Relaxed point defects in Pt7Ga (Fm-3m)

Each is one defect in a periodic cell, named by the atoms that it adds and removes. Nearby atoms may have rearranged, and its site needn't be the most stable one. Unless it was free, the lattice is the bulk crystal's, which may come from another functional.

One Pt vacancy (Ga6Pt41), relaxed in r2SCAN:
47
Lattice="7.8546 3.9273 -3.9273 3.9273 -7.8546 -3.9273 -7.8546 3.9273 -3.9273" pbc="T T T"
Pt 2.043 0.034 -9.798
Pt 5.809 0.037 -9.803
Ga -0.024 -3.929 -7.85
Pt 1.956 -1.964 -7.86
Pt 5.901 -1.969 -7.86
Pt -1.992 -1.934 -7.855
Pt -0.004 0.007 -7.863
Pt 2.043 1.942 -7.889
Pt 5.809 1.947 -7.893
Ga 0.023 3.92 -7.872
Pt 3.93 -3.921 -7.836
Ga 7.877 -3.911 -7.849
Ga 3.936 -0.057 -7.799
Ga -3.926 -1.742 -6.114
Pt -0.007 -5.865 -5.908
Pt 3.921 -5.861 -5.898
Pt 1.968 -3.921 -5.884
Pt 5.891 -3.926 -5.879
Pt -0.02 -1.965 -5.891
Pt 3.928 -1.976 -5.88
Pt 7.877 -1.963 -5.893
Pt -1.992 -0.001 -5.922
Pt 1.956 0.004 -5.892
Pt 5.901 0.005 -5.887
Pt -3.933 1.969 -5.922
Pt 0.005 1.985 -5.89
Pt 3.933 1.975 -5.87
Pt -1.967 3.927 -5.901
Pt 1.985 3.929 -5.921
Pt 0.006 5.869 -5.903
Pt -3.93 0 -3.98
Pt 3.924 -7.803 -3.928
Pt 1.992 -5.861 -3.927
Pt 0.005 -3.918 -3.938
Pt 1.968 -1.972 -3.935
Pt 5.891 -1.977 -3.93
Ga -0.024 -0.006 -3.927
Pt 3.93 -0.02 -3.935
Pt -5.898 1.986 -3.948
Pt -1.979 1.969 -3.943
Pt 1.96 1.972 -3.928
Pt 5.913 1.992 -3.93
Pt 1.992 -3.928 -1.995
Pt -0.007 -1.948 -1.991
Pt -1.97 0.019 -1.987
Pt 1.949 0.015 -1.97
Pt 3.933 1.961 -1.987
